Relaxed point defects in GaAlN2 (Pna21)

Each is one defect in a periodic cell, named by the atoms that it adds and removes. Nearby atoms may have rearranged, and its site needn't be the most stable one. Unless it was free, the lattice is the bulk crystal's, which may come from another functional.

N in place of one Ga atom (Al16Ga15N33, charge -1, atomic moments summing to 0.7 μB), loosely relaxed in r2SCAN:
64
Lattice="-5.4444 -6.2825 5.0919 5.4444 -6.2825 5.0919 -5.4444 6.2825 5.0919" pbc="T T T"
Ga -0.455 -0.781 2.502
N -0.405 -3.894 4.43
N -3.139 0.743 4.431
N -3.176 -2.295 4.495
N -0.478 -0.863 4.514
Ga 0.442 -5.51 5.095
N -4.847 -4.541 5.09
Ga 3.131 -3.984 5.118
Ga -2.26 -3.921 5.088
Al 0.457 -2.368 5.09
Al -4.918 -2.337 5.137
Al -2.246 -0.783 5.092
Ga -4.977 0.761 5.094
Ga -2.286 2.364 5.094
Al -5.03 3.943 5.071
N -2.305 -7.035 6.981
N 3.132 -7.044 6.971
N 3.219 -3.978 7.047
N -5.037 -2.391 7.002
N 0.443 -2.421 6.963
N -2.314 -0.753 6.967
N -5.019 3.868 6.974
N 0.484 -5.477 7.057
N -2.234 -3.966 7.055
N -4.967 0.808 7.06
N -2.249 2.306 7.065
N -4.972 -5.475 7.349
Ga -3.196 -8.641 7.625
Ga 2.27 -8.644 7.627
Ga -0.472 -7.081 7.639
Al -3.187 -5.499 7.646
Al 2.281 -5.517 7.635
Al -0.442 -3.932 7.642
Al -3.174 0.764 7.633
Al -5.895 2.349 7.631
Al -5.879 -3.951 7.677
Ga -3.18 -2.36 7.652
Ga -5.925 -0.788 7.659
Ga -0.459 -0.803 7.688
N -8.519 0.808 9.441
N -0.358 -10.218 9.459
N -0.404 -3.942 9.527
N -0.585 -0.988 9.534
N -3.157 0.724 9.523
N -3.17 -8.632 9.596
N -0.462 -7.151 9.606
N -3.095 -5.552 9.551
N -5.904 -3.871 9.575
N -8.664 -2.319 9.599
N -3.258 -2.341 9.604
N -5.966 -0.819 9.617
Ga -4.973 -5.524 10.106
Al -2.252 -7.089 10.188
Ga -2.245 -3.921 10.169
Al -5.026 -2.351 10.19
Al -7.795 -0.753 10.181
Al -2.252 -0.822 10.165
N -2.299 -7.047 12.068
N -4.959 -5.489 12.095
N -2.235 -3.957 12.124
N -5.027 -2.404 12.081
Al -5.882 -3.976 12.605
Ga -3.191 -8.644 12.732
Al -3.182 -5.494 12.691

N in place of one Ga atom (Al16Ga15N33, charge -3, atomic moments summing to 0.7 μB), loosely relaxed in r2SCAN:
64
Lattice="-5.4444 -6.2825 5.0919 5.4444 -6.2825 5.0919 -5.4444 6.2825 5.0919" pbc="T T T"
Ga -0.463 -0.825 2.528
N -3.136 0.732 4.43
N -0.409 -3.895 4.453
N -3.178 -2.308 4.477
N -0.527 -0.902 4.529
Ga 0.419 -5.521 5.102
Ga -2.349 -3.991 5.072
Ga 3.053 -3.954 5.057
Al -4.911 -2.375 5.149
Al 0.422 -2.362 5.111
Al -2.265 -0.802 5.101
Ga -4.974 0.762 5.093
Ga -2.238 2.355 5.065
Al -5.01 3.956 5.06
N -5.275 -4.194 5.445
N -2.269 -7.058 6.978
N 3.137 -7.04 6.962
N 3.177 -3.985 7.008
N 0.443 -2.415 6.984
N -4.984 -2.291 7.045
N -2.298 -0.747 6.977
N -2.245 2.303 7.046
N -5.021 3.852 6.96
N 0.483 -5.483 7.069
N -2.231 -3.972 7.056
N -4.969 0.827 7.057
Al -5.816 -4.009 7.369
Ga 2.27 -8.652 7.621
Ga -3.195 -8.643 7.617
Ga -0.443 -7.114 7.642
N -4.899 -5.566 7.644
Al 2.287 -5.511 7.63
Al -0.439 -3.931 7.637
Al -3.176 0.768 7.628
Al -3.116 -5.528 7.679
Ga -3.161 -2.355 7.666
Ga -5.919 -0.77 7.692
Ga -0.425 -0.757 7.678
Al -5.895 2.347 7.662
N -0.629 -10.121 9.425
N -8.397 0.715 9.413
N -0.378 -3.925 9.519
N -5.909 -3.848 9.474
N -0.569 -0.962 9.54
N -3.206 0.698 9.511
N -3.246 -8.576 9.579
N -0.44 -7.153 9.607
N -2.994 -5.545 9.578
N -3.215 -2.354 9.616
N -8.648 -2.333 9.602
N -5.917 -0.851 9.637
Ga -4.962 -5.511 9.888
Al -2.234 -7.104 10.195
Ga -2.209 -3.92 10.193
Al -5.006 -2.393 10.153
Al -7.74 -0.77 10.163
Al -2.249 -0.807 10.156
N -4.936 -5.478 12.035
N -2.279 -7.074 12.061
N -2.218 -3.955 12.136
N -5.005 -2.419 12.05
Ga -3.17 -8.659 12.736
Al -3.17 -5.515 12.713
Al -5.862 -3.986 12.652

N in place of one Ga atom (Al16Ga15N33, charge -5, atomic moments summing to 0.6 μB), loosely relaxed in r2SCAN:
64
Lattice="-5.4444 -6.2825 5.0919 5.4444 -6.2825 5.0919 -5.4444 6.2825 5.0919" pbc="T T T"
Ga -0.696 -1.155 2.647
N -0.383 -3.892 4.432
N -3.134 0.74 4.402
N -3.265 -2.332 4.531
N -0.567 -0.926 4.705
Ga 3.236 -3.927 5.036
Al -4.985 3.981 5.018
Ga 0.468 -5.492 5.078
Ga -2.297 -3.97 5.06
Al -5.055 -2.398 5.082
Al 0.447 -2.373 5.115
Al -2.326 -0.819 5.124
Ga -4.978 0.802 5.083
Ga -2.245 2.371 5.052
N -4.651 -4.96 6.701
N 2.989 -7.013 6.845
N -2.27 -7.023 6.946
N -4.93 3.782 6.866
N 0.491 -5.448 7.045
N 3.218 -3.967 7.016
N -2.134 -3.913 7.025
N 0.488 -2.402 6.98
N -5.078 -2.291 6.97
N -2.366 -0.731 6.985
N -4.992 0.866 7.045
N -2.242 2.308 6.991
Ga 2.32 -8.661 7.638
Ga -3.177 -8.627 7.601
Ga -0.435 -7.084 7.621
Al -3.18 -5.463 7.571
Al 2.296 -5.495 7.593
Al -5.846 -3.961 7.584
Al -0.4 -3.901 7.623
Ga -3.227 -2.389 7.583
Ga -5.931 -0.732 7.641
Ga -0.458 -0.749 7.624
Al -3.196 0.814 7.607
Al -5.942 2.416 7.636
N -5.203 -5.853 7.835
N -0.561 -9.96 9.367
N -8.323 0.747 9.35
N -3.042 -5.504 9.477
N -0.368 -3.897 9.49
N -5.889 -3.802 9.506
N -8.614 -2.301 9.55
N -3.23 -2.337 9.536
N -0.578 -0.975 9.483
N -3.162 0.772 9.475
N -3.238 -8.564 9.564
N -0.458 -7.066 9.577
N -5.888 -0.826 9.602
Ga -5 -5.54 9.902
Al -2.259 -7.053 10.124
Ga -2.223 -3.901 10.115
Al -2.258 -0.783 10.087
Al -7.718 -0.738 10.136
Al -4.978 -2.35 10.169
N -2.293 -7.039 11.999
N -4.961 -5.45 12.032
N -2.253 -4 12.038
N -4.99 -2.392 12.037
Ga -3.139 -8.632 12.692
Al -3.192 -5.503 12.674
Al -5.877 -3.938 12.693

N in place of one Al atom (Al15Ga16N33, charge +2), loosely relaxed in r2SCAN:
64
Lattice="-5.4444 -6.2825 5.0919 5.4444 -6.2825 5.0919 -5.4444 6.2825 5.0919" pbc="T T T"
Ga -0.471 -0.806 2.549
N -0.482 -3.874 4.447
N -3.131 0.768 4.429
N 2.341 -5.489 4.453
N -0.545 -0.845 4.516
N -3.527 -2.32 4.601
Ga -4.918 -5.498 5.125
Ga 0.462 -5.49 5.081
Ga -2.309 -3.969 5.122
Ga 3.181 -3.863 5.119
N -4.993 -2.36 5.084
Al 0.418 -2.356 5.107
Al -2.332 -0.752 5.121
Ga -4.919 0.78 5.123
Ga -2.217 2.369 5.085
Al -4.99 3.924 5.094
N -5.015 -2.396 6.659
N 3.129 -7.055 6.999
N -2.252 -7.043 6.999
N 3.206 -3.962 7.048
N 0.42 -2.395 7.001
N -2.303 -0.736 6.986
N -5.017 3.886 6.981
N -4.94 -5.484 7.061
N 0.479 -5.483 7.065
N -2.243 -3.977 7.057
N -4.945 0.837 7.063
N -2.196 2.327 7.076
Ga -3.184 -8.642 7.627
Ga 2.207 -8.644 7.615
Ga -0.416 -7.118 7.615
Al 2.278 -5.498 7.63
Al -5.893 -3.963 7.554
Al -0.444 -3.942 7.643
Ga -3.147 -2.358 7.574
Ga -5.905 -0.757 7.572
Ga -0.457 -0.774 7.639
Al -5.904 2.369 7.641
Al -3.145 -5.522 7.655
Al -3.146 0.808 7.653
N -5.826 -3.884 9.448
N -3.092 -5.585 9.546
N -0.421 -3.936 9.54
N -3.196 -2.317 9.535
N -5.894 -0.834 9.533
N -8.575 0.727 9.52
N -0.258 -9.903 9.622
N -3.232 -8.606 9.592
N -8.637 -2.325 9.616
N -0.474 -0.78 9.607
N -0.315 -7.379 9.694
Al -4.973 -2.358 10.126
Al -2.27 -7.146 10.215
Ga -4.979 -5.513 10.171
Ga -2.264 -3.931 10.183
Al -7.686 -0.804 10.177
Al -2.272 -0.78 10.18
N -5.009 -2.391 12.001
N -2.294 -7.044 12.076
N -4.966 -5.439 12.159
N -2.258 -3.947 12.164
Al -3.167 -5.502 12.721
Al -5.848 -3.872 12.708
Ga -3.19 -8.645 12.754

N in place of one Al atom (Al15Ga16N33, charge -2), loosely relaxed in r2SCAN:
64
Lattice="-5.4444 -6.2825 5.0919 5.4444 -6.2825 5.0919 -5.4444 6.2825 5.0919" pbc="T T T"
Ga -0.47 -0.787 2.55
N -0.422 -3.874 4.425
N -3.327 -2.443 4.413
N -3.172 0.736 4.423
N -0.564 -0.877 4.509
Ga 0.498 -5.454 5.096
Ga -4.915 -5.427 5.095
Ga -2.306 -3.96 5.075
Ga 3.31 -3.832 5.055
Al 0.433 -2.36 5.092
Al -2.402 -0.853 5.06
Ga -5.024 0.751 5.056
Ga -2.295 2.325 5.115
Al -4.987 3.951 5.082
N -4.594 -3.096 5.171
N -2.33 -7.026 6.968
N 3.147 -7.023 6.996
N 0.517 -5.421 7.036
N -2.222 -3.971 7.045
N 3.244 -3.949 7.023
N 0.43 -2.381 6.983
N -2.314 -0.76 6.953
N -4.949 0.848 7.04
N -5.022 3.897 6.974
N -4.974 -5.462 7.06
N -2.238 2.322 7.08
Ga 2.187 -8.652 7.54
Ga -3.183 -8.626 7.641
Ga -0.447 -7.066 7.626
Al -3.176 -5.491 7.641
Al 2.286 -5.479 7.625
Al -0.435 -3.926 7.641
Ga -0.47 -0.773 7.645
Ga -5.914 -0.739 7.643
Al -3.165 0.785 7.636
Al -5.894 2.362 7.631
Al -5.881 -3.932 7.695
Ga -3.165 -2.367 7.666
N -5.018 -2.356 7.76
N -0.254 -10.108 9.422
N -0.596 -6.931 9.491
N -3.215 -5.516 9.526
N -0.407 -3.848 9.52
N -8.57 0.704 9.488
N -3.07 0.794 9.526
N -3.22 -8.577 9.599
N -5.947 -3.994 9.593
N -8.633 -2.326 9.592
N -0.448 -0.786 9.605
N -5.956 -0.695 9.641
N -3.086 -2.302 9.653
Al -4.998 -2.334 9.863
Al -2.26 -7.038 10.145
Ga -5.037 -5.544 10.193
Ga -2.242 -3.936 10.176
Al -7.708 -0.783 10.19
Al -2.23 -0.761 10.2
N -5.036 -2.357 11.898
N -2.298 -7.027 12.044
N -4.961 -5.471 12.137
N -2.235 -3.982 12.133
Al -5.844 -3.866 12.625
Ga -3.16 -8.632 12.713
Al -3.168 -5.509 12.709

N in place of one Al atom (Al15Ga16N33, charge -4), loosely relaxed in r2SCAN:
64
Lattice="-5.4444 -6.2825 5.0919 5.4444 -6.2825 5.0919 -5.4444 6.2825 5.0919" pbc="T T T"
Ga -0.497 -0.789 2.588
N -3.911 -1.628 4.349
N -2.538 -2.483 4.375
N -0.359 -3.973 4.453
N -0.488 -0.764 4.538
N -3.116 0.898 4.461
Al -2.388 -0.774 5.046
Ga 0.485 -5.554 5.12
Ga -5.026 -5.464 5.1
Ga 3.194 -3.92 5.095
Al 0.359 -2.36 5.093
Ga -4.964 0.683 5.081
Ga -2.272 2.425 5.131
Al -5.015 3.924 5.12
Ga -2.206 -4.075 5.162
N -2.338 -7.057 6.983
N 3.157 -7.01 6.952
N 0.378 -2.419 6.99
N -2.321 -0.747 6.972
N -5.058 3.877 7.014
N -4.979 -5.478 7.07
N 0.491 -5.488 7.065
N -2.236 -4.024 7.117
N 3.169 -3.976 7.063
N -4.981 0.818 7.058
N -2.283 2.329 7.079
N -5.04 -2.41 7.243
Al -5.911 -3.924 7.634
Ga -3.226 -2.371 7.6
Ga -5.919 -0.82 7.59
Al -3.197 0.776 7.644
Ga -3.214 -8.639 7.677
Ga 2.18 -8.585 7.681
Ga -0.426 -7.14 7.742
Al -3.192 -5.533 7.685
Al 2.26 -5.529 7.687
Al -0.448 -3.978 7.689
Ga -0.5 -0.793 7.651
Al -5.943 2.333 7.659
N -0.547 -10.341 9.48
N -0.767 -6.778 9.512
N -5.923 -3.894 9.54
N -8.621 0.697 9.539
N -3.164 0.711 9.524
N -3.273 -8.598 9.631
N -3.262 -5.502 9.558
N -0.408 -3.863 9.555
N -8.683 -2.288 9.608
N -3.182 -2.326 9.613
N -0.486 -0.856 9.608
N -5.971 -0.812 9.609
Al -5.013 -2.363 10.095
Al -2.362 -7.038 10.201
Ga -5.048 -5.462 10.218
Ga -2.252 -3.953 10.18
Al -7.739 -0.798 10.204
Al -2.267 -0.797 10.179
N -5.079 -2.442 11.982
N -2.359 -7.041 12.093
N -2.272 -4.001 12.122
N -4.992 -5.473 12.168
Ga -3.216 -8.659 12.735
Al -3.203 -5.495 12.743
Al -5.917 -3.925 12.779

N in place of one Al atom (Al15Ga16N33, charge +1, atomic moments summing to 0.8 μB), loosely relaxed in r2SCAN:
64
Lattice="-5.4444 -6.2825 5.0919 5.4444 -6.2825 5.0919 -5.4444 6.2825 5.0919" pbc="T T T"
Ga -0.477 -0.824 2.564
N 2.374 -5.481 4.447
N -0.446 -3.881 4.429
N -3.15 0.754 4.435
N -0.567 -0.856 4.528
N -3.478 -2.437 4.658
Ga -4.904 -5.536 5.133
Ga 0.491 -5.495 5.057
Ga -2.253 -4.013 5.124
Ga 3.22 -3.843 5.125
Al 0.432 -2.356 5.098
Al -2.366 -0.782 5.132
Ga -4.994 0.805 5.073
Ga -2.239 2.356 5.095
Al -4.989 3.938 5.095
N -4.832 -2.607 5.173
N -4.943 -2.505 6.701
N -2.289 -7.035 6.944
N 3.123 -7.068 7.013
N 0.499 -5.445 7.013
N 0.427 -2.381 6.986
N -2.306 -0.75 6.997
N -4.936 0.831 7.044
N -5.013 3.88 6.983
N -4.953 -5.511 7.07
N -2.224 -4 7.064
N 3.219 -3.967 7.055
N -2.185 2.328 7.091
Ga -5.883 -0.793 7.5
Ga 2.188 -8.655 7.635
Ga -3.172 -8.63 7.626
Ga -0.462 -7.035 7.647
Al 2.271 -5.501 7.632
Al -5.885 -3.987 7.588
Al -0.429 -3.929 7.638
Ga -3.13 -2.384 7.606
Ga -0.458 -0.774 7.644
Al -3.145 0.805 7.649
Al -5.895 2.355 7.628
Al -3.16 -5.529 7.656
N -0.566 -6.948 9.54
N -3.194 -5.528 9.543
N -5.855 -3.872 9.476
N -0.435 -3.851 9.525
N -5.882 -0.838 9.495
N -8.561 0.707 9.512
N -3.213 -8.589 9.593
N -8.64 -2.334 9.601
N -3.206 -2.305 9.56
N -0.475 -0.787 9.611
N -0.173 -9.995 9.671
Al -2.287 -7.053 10.169
Ga -5.024 -5.5 10.187
Ga -2.27 -3.924 10.174
Al -4.987 -2.347 10.15
Al -7.674 -0.819 10.15
Al -2.269 -0.777 10.19
N -5.033 -2.357 12.037
N -2.295 -7.045 12.057
N -4.971 -5.434 12.174
N -2.257 -3.949 12.162
Ga -3.18 -8.642 12.736
Al -3.161 -5.507 12.717
Al -5.835 -3.861 12.748

N in place of one Al atom (Al15Ga16N33, charge -1, atomic moments summing to 0.7 μB), loosely relaxed in r2SCAN:
64
Lattice="-5.4444 -6.2825 5.0919 5.4444 -6.2825 5.0919 -5.4444 6.2825 5.0919" pbc="T T T"
Ga -0.466 -0.788 2.553
N -0.42 -3.868 4.419
N -3.397 -2.484 4.418
N -3.176 0.724 4.427
N -0.562 -0.888 4.511
N -4.717 -2.787 5.014
Ga -4.93 -5.498 5.094
Ga 0.503 -5.461 5.098
Ga -2.244 -3.99 5.081
Ga 3.304 -3.841 5.075
Al 0.449 -2.362 5.096
Al -2.391 -0.845 5.071
Ga -5.024 0.752 5.062
Ga -2.297 2.32 5.124
Al -4.986 3.943 5.082
N -2.328 -7.027 6.972
N 3.147 -7.028 7.006
N -4.971 -5.452 7.047
N 0.513 -5.422 7.036
N -2.232 -3.968 7.039
N 3.243 -3.956 7.03
N 0.431 -2.386 6.984
N -2.316 -0.765 6.956
N -4.946 0.845 7.042
N -5.018 3.9 6.973
N -2.23 2.321 7.093
Ga 2.186 -8.661 7.501
Ga -3.178 -8.627 7.642
Ga -0.451 -7.062 7.614
Al -3.174 -5.496 7.643
Al 2.281 -5.482 7.63
Al -0.437 -3.927 7.643
Ga -0.473 -0.784 7.629
Ga -5.91 -0.743 7.643
Al -3.162 0.784 7.639
Al -5.887 2.362 7.622
Al -5.893 -3.944 7.718
N -5.018 -2.372 7.739
Ga -3.161 -2.365 7.684
N -0.166 -10.062 9.437
N -0.579 -6.956 9.495
N -3.212 -5.526 9.528
N -0.413 -3.854 9.523
N -8.578 0.716 9.512
N -3.06 0.795 9.531
N -3.201 -8.59 9.602
N -5.946 -4.001 9.606
N -8.634 -2.33 9.595
N -0.459 -0.787 9.596
N -5.954 -0.697 9.635
N -3.089 -2.309 9.661
Al -5.001 -2.339 9.856
Al -2.257 -7.043 10.154
Ga -5.033 -5.549 10.203
Ga -2.245 -3.945 10.182
Al -7.704 -0.79 10.196
Al -2.24 -0.767 10.208
N -5.04 -2.349 11.893
N -2.297 -7.029 12.052
N -2.233 -3.985 12.145
N -4.961 -5.474 12.153
Al -5.834 -3.863 12.6
Ga -3.16 -8.636 12.718
Al -3.166 -5.513 12.718

N in place of one Al atom (Al15Ga16N33, charge -3, atomic moments summing to 0.7 μB), loosely relaxed in r2SCAN:
64
Lattice="-5.4444 -6.2825 5.0919 5.4444 -6.2825 5.0919 -5.4444 6.2825 5.0919" pbc="T T T"
Ga -0.49 -0.793 2.576
N -2.921 -2.477 4.303
N -0.428 -3.93 4.445
N -3.117 0.873 4.446
N -3.961 -1.505 4.455
N -0.535 -0.822 4.539
Ga -5.02 -5.454 5.098
Ga 0.458 -5.535 5.111
Ga 3.215 -3.91 5.094
Al 0.388 -2.371 5.102
Al -2.367 -0.746 5.111
Ga -4.974 0.715 5.094
Ga -2.275 2.416 5.124
Al -5.011 3.93 5.117
Ga -2.252 -4.009 5.157
N -2.315 -7.057 6.985
N 3.141 -7.032 6.972
N 0.393 -2.419 6.991
N -2.301 -0.759 7.001
N -5.048 3.875 7.011
N -4.98 -5.486 7.072
N 0.491 -5.483 7.06
N -2.24 -4.005 7.105
N 3.186 -3.976 7.06
N -4.955 0.81 7.067
N -2.267 2.324 7.071
N -5.024 -2.416 7.226
Ga 2.255 -8.697 7.51
Al -5.899 -3.924 7.638
Ga -3.225 -2.371 7.644
Ga -5.909 -0.828 7.584
Al -5.904 2.317 7.641
Ga -3.197 -8.637 7.669
Al -3.188 -5.539 7.67
Al 2.265 -5.511 7.666
Al -0.442 -3.972 7.676
Ga -0.474 -0.798 7.667
Al -3.179 0.778 7.659
Ga -0.402 -7.132 7.771
N -0.519 -10.31 9.481
N -0.769 -6.774 9.546
N -3.279 -5.52 9.543
N -5.92 -3.902 9.55
N -0.403 -3.858 9.541
N -8.609 0.721 9.544
N -3.172 0.728 9.539
N -3.269 -8.604 9.625
N -8.677 -2.29 9.611
N -3.177 -2.332 9.642
N -5.962 -0.814 9.606
N -0.486 -0.845 9.62
Ga -2.243 -3.985 10.146
Al -5.014 -2.364 10.111
Al -2.371 -7.045 10.209
Ga -5.063 -5.488 10.212
Al -7.729 -0.791 10.204
Al -2.271 -0.785 10.184
N -5.038 -2.435 12.016
N -2.352 -7.053 12.099
N -2.219 -4.049 12.09
N -4.979 -5.48 12.162
Ga -3.203 -8.665 12.741
Al -3.19 -5.513 12.745
Al -5.905 -3.932 12.775

Ga in place of one N atom (Al16Ga17N31, charge +2), loosely relaxed in r2SCAN:
64
Lattice="-5.4444 -6.2825 5.0919 5.4444 -6.2825 5.0919 -5.4444 6.2825 5.0919" pbc="T T T"
Ga -0.43 -0.78 2.563
N -0.4 -3.898 4.443
N -3.055 -2.319 4.352
N -3.16 -5.512 4.468
N -0.449 -0.812 4.51
N -3.14 0.73 4.459
Ga -4.987 -5.478 5.119
Ga 0.488 -5.467 5.124
Ga -2.229 -3.93 5.102
Ga 3.177 -3.922 5.115
Al 0.453 -2.358 5.109
Al -2.233 -0.789 5.092
Ga -4.962 0.772 5.135
Ga -2.314 2.36 5.127
Al -4.998 3.922 5.111
Ga -5.068 -2.114 6.479
N 3.201 -6.976 6.939
N -2.367 -7.04 7.036
N 0.414 -2.402 6.993
N -2.228 -0.731 6.988
N -5.029 3.883 6.999
N 0.502 -5.468 7.085
N -4.977 -5.389 7.086
N -2.151 -4.028 7.059
N 3.146 -3.974 7.08
N -4.99 0.739 7.103
N -2.32 2.305 7.066
N 0.436 -8.68 7.181
Ga 2.497 -8.631 7.495
Ga -0.548 -6.969 7.552
Ga -2.996 -2.398 7.623
Ga -3.219 -8.657 7.695
Al -3.182 -5.469 7.667
Al 2.264 -5.524 7.665
Al -0.397 -3.933 7.666
Ga -0.413 -0.789 7.66
Al -3.188 0.739 7.663
Al -5.875 2.334 7.656
Al -6.056 -4.048 7.805
Ga -6.196 -0.679 7.862
Al 0.58 -8.669 9.167
N -0.434 -10.178 9.509
N -3.125 -5.546 9.536
N -3.139 0.752 9.541
N -3.197 -8.609 9.639
N -5.875 -3.88 9.632
N -0.396 -3.914 9.551
N -8.655 -2.316 9.624
N -3.208 -2.323 9.62
N -0.457 -0.817 9.614
N -0.435 -7.186 9.711
N -5.964 -0.802 9.776
Al -2.293 -7.083 10.239
Ga -4.948 -5.521 10.209
Ga -2.234 -3.959 10.165
Al -7.788 -0.777 10.249
Al -2.247 -0.764 10.155
Al -4.992 -2.345 10.254
N -2.471 -6.975 12.112
N -4.986 -5.446 12.146
N -2.202 -4.01 12.111
Al -6.004 -4.03 12.671
Ga -3.224 -8.633 12.759
Al -3.237 -5.441 12.763

Ga in place of one N atom (Al16Ga17N31, charge +4), loosely relaxed in r2SCAN:
64
Lattice="-5.4444 -6.2825 5.0919 5.4444 -6.2825 5.0919 -5.4444 6.2825 5.0919" pbc="T T T"
Ga -0.584 -0.914 2.547
N -3.18 0.753 4.428
N -0.481 -3.879 4.457
N -3.262 -2.304 4.516
N -0.516 -0.799 4.463
Ga -5.053 -5.504 4.873
Al 0.415 -2.334 5.033
Al -5.063 3.89 5.045
Ga 0.413 -5.493 5.062
Ga -2.313 -3.918 5.081
Ga 3.112 -3.937 5.067
Al -5.063 -2.317 5.052
Al -2.315 -0.776 5.085
Ga -4.949 0.788 5.134
Ga -2.298 2.353 5.09
N -5.056 -2.368 6.944
N 0.444 -2.287 6.916
N -5.057 3.871 6.942
N -2.335 -6.954 7.031
N 3.086 -7.017 6.963
N 3.135 -3.967 7.029
N -2.333 -0.757 6.968
N -2.268 2.329 7.038
N 0.372 -5.456 7.075
N -2.275 -4.047 7.1
N -4.989 0.828 7.052
Ga -3.744 -5.505 7.347
Ga -0.378 -7.232 7.442
Al -0.388 -3.764 7.456
Ga -3.214 -8.647 7.628
Al 2.22 -5.489 7.644
Ga -3.213 -2.352 7.628
Ga -0.511 -0.751 7.602
Al -3.195 0.789 7.631
Ga 2.253 -8.653 7.665
Al -6.043 -3.756 7.655
Ga -5.935 -0.752 7.66
Al -5.921 2.34 7.657
Al -1.597 -5.506 8.466
N -0.561 -3.995 9.402
N -0.483 -10.153 9.517
N -0.619 -6.999 9.478
N -3.158 -5.537 9.502
N -5.897 -3.904 9.486
N -8.636 0.751 9.542
N -3.205 0.753 9.52
N -3.256 -8.623 9.571
N -8.707 -2.331 9.608
N -3.25 -2.295 9.571
N -5.978 -0.83 9.623
N -0.541 -0.841 9.584
Al -5.024 -2.369 10.123
Ga -5.033 -5.495 10.175
Al -7.771 -0.79 10.183
Al -2.339 -0.767 10.16
Al -2.387 -7.159 10.263
Ga -2.375 -3.824 10.275
N -4.989 -2.487 12.011
N -2.315 -7.031 12.102
N -4.982 -5.459 12.124
N -2.26 -3.961 12.17
Al -3.201 -5.496 12.723
Al -5.934 -3.955 12.699
Ga -3.21 -8.614 12.752

Ga in place of one N atom (Al16Ga17N31, charge +6), loosely relaxed in r2SCAN:
64
Lattice="-5.4444 -6.2825 5.0919 5.4444 -6.2825 5.0919 -5.4444 6.2825 5.0919" pbc="T T T"
Ga -0.414 -0.823 2.572
N -0.39 -3.897 4.448
N -3.091 -2.321 4.435
N -3.137 0.752 4.442
N -0.449 -0.808 4.523
Ga 3.015 -4.1 4.889
Ga -4.977 -5.496 5.115
Ga 0.438 -5.477 5.147
Ga -2.231 -3.922 5.083
Al 0.441 -2.352 5.128
Al -2.244 -0.792 5.083
Ga -4.977 0.783 5.106
Al -5.021 3.929 5.117
Ga -2.336 2.368 5.167
N -2.341 -7.008 7.043
N 3.202 -6.979 6.977
N -2.226 -3.954 7.042
N 3.288 -3.848 7.003
N 0.418 -2.39 7.006
N -2.295 -0.763 6.972
N -4.999 3.895 7.001
N -4.959 -5.442 7.056
N 0.493 -5.445 7.082
N -4.966 0.812 7.052
N -2.283 2.297 7.118
N 0.453 -8.668 7.193
Ga -0.532 -6.976 7.546
Ga 2.481 -8.638 7.556
Al -3.194 -5.436 7.633
Al -3.195 0.729 7.615
Ga -3.194 -8.636 7.654
Al 2.248 -5.539 7.663
Al -0.427 -3.921 7.665
Ga -0.438 -0.788 7.673
Al -5.852 2.389 7.656
Ga -2.839 -2.353 7.784
Al -6.059 -4.325 7.923
Ga -6.043 -0.425 7.902
Al 0.596 -8.611 9.218
N -3.217 -5.425 9.507
N -0.42 -3.909 9.543
N -3.23 0.628 9.496
N -8.585 0.751 9.538
N -0.469 -10.108 9.607
N -0.481 -0.802 9.614
N -3.15 -8.601 9.662
N -0.519 -7.179 9.687
N -5.9 -3.875 9.661
N -8.671 -2.318 9.654
N -3.213 -2.323 9.652
N -5.958 -0.837 9.719
Al -2.402 -6.909 10.036
Ga -2.228 -3.932 10.203
Al -7.789 -0.789 10.25
Al -2.247 -0.787 10.203
Ga -4.993 -5.516 10.252
Al -4.986 -2.359 10.27
Ga -1.217 -8.683 11.016
N -2.209 -7.148 12.022
N -2.188 -4.012 12.138
N -4.951 -5.476 12.185
Al -5.952 -4.003 12.673
Ga -3.292 -8.637 12.85
Al -3.189 -5.457 12.761

Ga in place of one N atom (Al16Ga17N31, charge -2), loosely relaxed in r2SCAN:
64
Lattice="-5.4444 -6.2825 5.0919 5.4444 -6.2825 5.0919 -5.4444 6.2825 5.0919" pbc="T T T"
Ga -0.578 -0.966 2.618
N -0.409 -3.907 4.449
N -3.138 0.746 4.436
N -3.225 -2.356 4.538
N -0.547 -0.905 4.616
Ga -4.992 -5.505 4.877
Ga 0.48 -5.491 5.129
Ga -2.265 -3.966 5.105
Ga 3.213 -3.913 5.099
Al -5.016 -2.399 5.109
Al 0.457 -2.377 5.107
Al -2.322 -0.808 5.122
Ga -4.974 0.784 5.107
Ga -2.319 2.38 5.129
Al -5.016 3.973 5.109
N -2.141 -7.069 6.999
N 3.028 -7.117 6.971
N 0.445 -2.374 6.971
N -5.062 -2.288 6.993
N -2.375 -0.749 6.986
N -5.033 3.762 6.976
Ga -4.938 -5.472 7.075
N 0.525 -5.454 7.082
N -2.102 -3.915 7.06
N 3.102 -3.869 7.067
N -4.966 0.819 7.065
N -2.297 2.318 7.06
Ga -0.507 -0.785 7.523
Ga -3.21 -8.587 7.633
Al 2.335 -5.498 7.632
Ga -3.217 -2.408 7.632
Ga 2.228 -8.697 7.669
Ga -0.358 -7.098 7.664
Al -2.889 -5.499 7.741
Al -0.358 -3.896 7.655
Al -6.029 -3.728 7.733
Ga -5.919 -0.73 7.67
Al -3.191 0.789 7.661
Al -5.897 2.308 7.662
N -0.469 -10.112 9.39
N -8.519 0.75 9.382
N -0.381 -3.883 9.533
N -0.537 -0.879 9.454
N -3.208 -8.582 9.595
N -0.446 -7.113 9.615
N -3.019 -5.525 9.634
N -5.947 -3.787 9.625
N -8.668 -2.271 9.634
N -3.218 -2.33 9.587
N -5.916 -0.793 9.62
N -3.137 0.756 9.551
Ga -4.987 -5.492 9.949
Al -2.234 -7.096 10.207
Ga -2.215 -3.883 10.204
Al -4.991 -2.32 10.209
Al -2.267 -0.796 10.175
Al -7.724 -0.742 10.204
N -4.981 -5.459 12.042
N -2.285 -7.039 12.072
N -2.222 -3.955 12.142
N -4.999 -2.417 12.065
Al -3.181 -5.492 12.619
Al -5.927 -3.93 12.626
Ga -3.228 -8.571 12.766
